Relaxed surfaces of Mn3B4 (Immm)

Miller indices refer to the conventional cell with roughly a = 3.0 Å, b = 12.9 Å, c = 3.0 Å. A slab's termination, or an adsorbate's site, needn't be the most stable one. Unless it was free, the lattice is the bulk crystal's, which may come from another functional.

A (010) slab (8 B and 6 Mn atoms, net moment 16.4 μB), relaxed in r2SCAN:
14
Lattice="2.9427 0 0 0 3.004 0 0 0 25.543" pbc="T T F"
Mn 0 0 7.114
B 1.471 1.502 7.753
B 0 1.502 8.699
Mn 1.471 0 9.54
B 0 1.502 10.415
B 1.471 1.502 11.38
Mn 0 0 11.957
Mn 1.471 1.502 13.586
B 0 0 14.163
B 1.471 0 15.128
Mn 0 1.502 16.003
B 1.471 0 16.844
B 0 0 17.79
Mn 1.471 1.502 18.429

A (101) slab (20 B and 15 Mn atoms, net moment 37.3 μB), relaxed in r2SCAN with the first 14 atoms held:
35
Lattice="4.2052 0 0 -2.1026 6.438 0 0 0 23.7396" pbc="T T F"
B 0.043 1.822 10.293
Mn 2.146 2.413 10.293
Mn 0.043 4.025 10.293
B 2.146 4.616 10.293
Mn 1.116 0 11.344
B 3.219 0.857 11.344
B 1.116 5.581 11.344
B 2.189 1.822 12.395
Mn 0.087 2.413 12.395
Mn 2.189 4.025 12.395
B 0.087 4.616 12.395
Mn 3.262 0 13.446
B 1.16 0.857 13.446
B -0.943 5.581 13.446
Mn 0.994 0 7.166
B 3.139 0.824 7.178
B 1.036 5.614 7.178
B 2.076 1.834 8.05
B -0.027 4.604 8.05
Mn -0.036 2.397 8.193
Mn 2.067 4.041 8.193
B 1.083 0.865 9.233
B -1.02 5.573 9.233
Mn 3.18 0 9.292
B 0.112 1.798 14.498
Mn 2.234 2.411 14.471
Mn 0.132 4.027 14.471
B 2.215 4.64 14.498
Mn 1.221 0 15.604
B 3.318 0.851 15.662
B 1.215 5.587 15.662
B 2.249 1.885 16.547
B 0.146 4.553 16.547
Mn 0.196 2.416 16.581
Mn 2.299 4.022 16.581

A (140) slab (40 B and 30 Mn atoms, net moment 73.7 μB), relaxed in r2SCAN:
70
Lattice="2.9427 0 0 0 17.6118 0 0 0 25.2635" pbc="T T F"
B 0 0.592 7.247
Mn 0 15.965 7.247
B 1.471 4.296 7.645
B 1.471 17.508 7.561
Mn 1.471 2.052 7.89
B 0 3.606 7.958
Mn 0 5.753 8.199
Mn 1.471 8.203 8.183
B 1.471 10.457 8.332
B 0 9.738 8.696
B 0 14.213 8.708
Mn 0 11.943 8.948
B 1.471 13.508 9.144
Mn 1.471 15.659 9.34
Mn 0 0.306 9.387
B 0 2.466 9.399
B 1.471 6.456 9.68
Mn 1.471 4.092 9.93
B 1.471 1.747 10.073
B 0 5.764 10.378
Mn 0 7.935 10.373
Mn 1.471 10.163 10.438
B 1.471 12.323 10.505
B 0 16.268 10.846
Mn 0 13.928 11.025
B 0 11.596 11.158
Mn 0 2.344 11.549
B 1.471 15.558 11.506
Mn 1.471 0.113 11.552
B 0 4.519 11.571
B 1.471 8.518 11.9
Mn 1.471 6.176 12.063
B 1.471 3.807 12.229
B 0 7.806 12.555
Mn 0 9.963 12.611
Mn 1.471 12.165 12.653
B 1.471 14.322 12.708
B 0 0.709 13.034
Mn 0 15.952 13.201
B 0 13.61 13.364
Mn 1.471 2.173 13.715
Mn 0 4.404 13.712
B 1.471 17.609 13.692
B 0 6.57 13.757
B 1.471 10.531 14.105
Mn 1.471 8.2 14.239
B 1.471 5.86 14.418
B 0 9.805 14.759
Mn 0 11.965 14.825
Mn 1.471 14.193 14.891
B 1.471 16.364 14.886
B 0 2.77 15.191
Mn 0 0.424 15.334
B 0 15.672 15.584
B 1.471 2.05 15.865
Mn 1.471 4.21 15.877
Mn 0 6.469 15.923
B 0 8.62 16.12
Mn 1.471 10.185 16.316
B 1.471 7.914 16.555
B 1.471 12.39 16.568
B 0 11.671 16.932
Mn 0 13.925 17.081
Mn 1.471 16.375 17.064
B 1.471 0.91 17.306
Mn 0 2.464 17.374
B 0 0.22 17.618
B 0 4.62 17.703
B 1.471 3.925 18.017
Mn 1.471 6.163 18.016

A (231) slab (36 B and 27 Mn atoms, net moment 68.9 μB), relaxed in r2SCAN with the first 24 atoms held:
63
Lattice="6.6077 0 0 0.6277 6.7435 0 0 0 25.6955" pbc="T T F"
Mn 3.359 2.848 10.892
Mn 4.67 5.35 10.972
Mn 5.352 1.109 11.051
B 6.663 4.333 11.355
B 0.738 0.346 11.514
B 5.352 3.213 11.707
B 6.663 5.97 11.865
Mn 0.738 2.45 12.17
Mn 2.049 4.952 12.249
Mn 2.731 0.711 12.328
B 4.042 3.935 12.632
B 5.352 6.692 12.791
B 2.731 2.814 12.984
B 4.042 5.571 13.143
Mn 4.725 2.052 13.447
Mn 6.035 4.554 13.526
Mn 0.11 0.313 13.605
B 1.421 3.536 13.91
B 2.731 6.293 14.068
B 6.718 2.416 14.261
B 1.421 5.173 14.42
Mn 2.104 1.654 14.724
Mn 3.414 4.156 14.803
Mn 4.725 6.658 14.883
Mn 6.677 2.322 7.248
Mn 6.073 6.519 7.275
B 1.397 5.494 7.585
B 2.09 1.577 7.732
B 0.846 0.399 7.798
B 6.708 4.482 7.903
Mn 2.013 3.631 8.345
Mn 3.343 6.167 8.449
Mn 3.995 1.879 8.526
B 5.276 5.058 8.652
B 6.01 1.138 8.938
B 3.992 3.996 9.098
B 5.312 6.74 9.301
Mn 5.996 3.25 9.616
Mn 0.698 5.756 9.728
Mn 1.378 1.506 9.778
B 2.692 4.728 10.067
B 3.379 0.72 10.255
B 1.375 3.611 10.432
B 2.676 6.364 10.6
B 5.404 3.141 15.173
B 6.713 5.898 15.341
B 4.071 2.053 15.547
B 5.397 4.774 15.707
Mn 6.085 1.256 15.972
Mn 0.783 3.748 16.028
Mn 2.105 6.265 16.173
B 2.778 2.762 16.562
B 4.084 5.477 16.682
B 1.445 1.67 16.897
B 2.773 4.4 17.089
Mn 3.473 0.871 17.284
Mn 4.775 3.346 17.343
Mn 6.075 5.868 17.408
B 1.362 5.028 17.807
B 6.689 2.381 17.853
B 5.416 1.207 18.013
B 6.691 4.017 18.145
Mn 0.758 0.426 18.514

A (130) slab (20 B and 15 Mn atoms, net moment 36.7 μB), relaxed in r2SCAN:
35
Lattice="2.9427 0 0 1.4714 7.8582 0 0 0 26.2797" pbc="T T F"
Mn 1.471 6.031 7.247
B 2.943 0.398 7.558
B 2.943 7.527 7.765
Mn 1.471 1.776 8.394
B 1.471 4.056 8.45
B 2.943 3.293 8.777
Mn 2.943 5.403 9.269
Mn 1.471 7.647 9.635
B 2.943 1.927 9.966
B 1.471 1.115 10.524
Mn 1.471 3.447 10.702
B 1.471 5.802 10.848
B 2.943 5.006 11.396
Mn 2.943 7.141 11.762
Mn 2.943 1.474 12.077
B 2.943 3.614 12.406
B 1.471 2.821 12.954
Mn 1.471 5.168 13.14
B 1.471 7.515 13.326
B 2.943 6.721 13.874
Mn 1.471 1.002 14.203
Mn 2.943 3.194 14.518
B 2.943 5.329 14.883
B 1.471 4.533 15.432
Mn 1.471 6.888 15.578
B 2.943 1.362 15.756
B 1.471 0.55 16.314
Mn 1.471 2.689 16.645
Mn 2.943 4.932 17.011
B 2.943 7.042 17.503
B 1.471 6.279 17.83
Mn 2.943 0.701 17.885
B 2.943 2.808 18.515
B 1.471 2.079 18.721
Mn 1.471 4.304 19.033

A (170) slab (28 B and 21 Mn atoms, net moment 53.9 μB), relaxed in r2SCAN:
49
Lattice="2.9427 0 0 1.4714 12.3285 0 0 0 25.2312" pbc="T T F"
B 1.471 9.819 7.269
Mn 2.943 11.391 7.414
B 2.943 9.25 7.748
B 2.943 6.146 7.88
Mn 1.471 7.722 8.062
Mn 2.943 3.963 8.325
B 1.471 5.563 8.439
B 2.943 0.085 8.723
Mn 1.471 1.691 8.949
B 2.943 8.533 9.445
Mn 1.471 10.227 9.526
B 2.943 11.941 9.53
Mn 2.943 6.449 9.994
B 2.943 2.708 10.241
B 1.471 8.02 10.277
Mn 1.471 4.306 10.53
Mn 2.943 0.486 11.036
B 2.943 11.073 11.01
B 1.471 2.218 11.083
Mn 2.943 8.988 11.548
B 2.943 5.266 11.841
B 1.471 10.576 11.827
Mn 1.471 6.851 12.14
B 1.471 1.331 12.566
Mn 2.943 3.043 12.616
B 1.471 4.755 12.665
Mn 2.943 11.563 13.092
B 2.943 0.819 13.39
B 2.943 7.838 13.404
Mn 1.471 9.426 13.684
B 1.471 3.867 14.148
Mn 2.943 5.6 14.195
B 1.471 7.341 14.221
Mn 1.471 1.78 14.701
B 2.943 3.377 14.99
B 2.943 10.394 14.954
Mn 1.471 11.965 15.237
B 1.471 6.473 15.701
Mn 2.943 8.187 15.705
B 1.471 9.881 15.786
Mn 1.471 4.395 16.282
B 2.943 6 16.508
B 1.471 0.523 16.792
Mn 2.943 2.123 16.907
Mn 2.943 10.692 17.17
B 1.471 12.268 17.351
B 1.471 9.164 17.483
Mn 1.471 7.023 17.817
B 2.943 8.595 17.962

A (152) slab (36 B and 27 Mn atoms, net moment 65.2 μB), relaxed in r2SCAN:
63
Lattice="6.69 0 0 3.2905 7.236 0 0 0 25.5484" pbc="T T F"
B 6.755 7.051 7.396
B 4.011 1.306 7.883
Mn 8.691 6.897 8.023
Mn 5.971 2.321 8.161
Mn 6.638 5.176 8.177
B 7.899 3.482 8.291
B 0.594 0.431 8.4
B 1.311 1.931 8.892
B 8.675 4.868 8.88
Mn 2.585 0.267 9.136
Mn 3.268 2.934 9.207
B 5.222 4.068 9.38
Mn 3.923 5.765 9.369
B 4.602 1.095 9.52
B 5.235 2.569 10.236
B 5.886 5.537 10.151
Mn 6.599 0.87 10.388
Mn 7.218 3.624 10.438
Mn 7.882 6.346 10.516
B 1.896 1.707 10.631
B 2.548 4.673 10.581
B 2.541 3.156 11.379
B 3.181 6.137 11.354
Mn 3.882 1.466 11.524
Mn 4.539 4.231 11.579
Mn 5.187 6.967 11.67
B 6.525 5.287 11.796
B 5.872 2.304 11.855
B 7.175 6.748 12.54
B 6.526 3.767 12.579
Mn 1.187 2.081 12.694
Mn 8.523 4.826 12.774
Mn 5.878 0.334 12.854
B 3.18 2.904 13.009
B 3.829 5.885 12.969
B 1.193 0.112 13.693
B 3.83 4.365 13.752
Mn 5.168 2.684 13.878
Mn 3.183 0.95 14.024
Mn 5.817 5.421 13.969
B 7.174 3.514 14.195
B 7.814 6.496 14.17
B 5.169 0.709 14.917
Mn 2.474 3.306 15.032
B 7.807 4.979 14.967
Mn 3.137 6.028 15.11
Mn 7.156 1.546 15.161
B 5.12 7.083 15.312
B 4.469 4.115 15.397
B 2.463 1.321 16.029
Mn 6.432 3.887 16.179
B 5.133 5.584 16.168
Mn 7.087 6.717 16.341
Mn 4.479 2.148 16.412
B 5.754 0.484 16.656
B 8.37 4.784 16.669
B 6.47 1.985 17.149
B 9.146 6.17 17.258
Mn 1.094 0.095 17.388
Mn 3.717 4.476 17.371
Mn 1.664 2.755 17.525
B 3.054 1.11 17.665
B 3.601 2.601 18.152
